Crystal record: LiLaCdSbAs (Pmmm)

This crystal was built from LiLaCdP2 (Pmmm; itself a randomly generated crystal) by replacing P by As, then making a 1 + 1 superlattice of As and Sb (010) planes ({100} on the underlying tetragonal axes).

Method
We optimised the atoms and lattice with plane-wave r2SCAN in VASP, keeping the symmetry. For comparison we relaxed it with PBEsol (VASP) and the machine-learned potential PET-OMAD-S.

Computing times, on virtual CPUs of a shared Intel Xeon server
Method | k-points | One run
r2SCAN (VASP) | 7×5×4 | not given
r2SCAN (GPAW) | 7×5×4 | 18 min on 8 CPUs
PBEsol (VASP) | 7×5×4 | not given
rSCAN (GPAW) | 7×5×4 | 22 min on 8 CPUs
PET-OMAD-S | n/a | under 1 s on 1 CPU
One run is the wall time to compute the 10-atom cell from scratch, at fixed geometry with those k-points, plus any analysis of its bands, orbitals and charges, which differs between methods.

A machine-learned potential finds that this structure, once disturbed, distorts and gains at least 22 meV per atom. The density of states is a broadened average over interpolated bands, and can be 20% or more from the value at the Fermi level itself.

Structure
The crystal is orthorhombic (Pmmm). Its primitive cell in extended XYZ format, in Å:
10
Lattice="0 -4.214 0 -6.6699 0 0 0 0 -8.5744" pbc="T T T"
Li 0 -2.107 -6.431
Li 0 -2.107 -2.144
Sb -4.808 0 -6.431
Sb -1.862 0 -6.431
As -4.704 0 -2.144
As -1.966 0 -2.144
Cd 0 0 -0.119
Cd 0 0 -4.168
La -3.335 -2.107 -0.107
La -3.335 -2.107 -4.18

Stability
At 0 K, PET-OMAD-S finds it unstable, with imaginary vibration in a supercell of 40 atoms (down to 61i cm⁻¹).

Properties
Method | Formation energy (eV/atom) | Volume per atom (Å³) | Bulk modulus (GPa) | Density of states within 0.4 eV of E_F (states/eV per atom)
r2SCAN | −0.779 | 24.10 | n/a | 0.34
PBEsol | −0.681 | 23.16 | n/a | 0.37
PET-OMAD-S | −0.649 | 23.34 | 52 | n/a

It has no band gap in r2SCAN.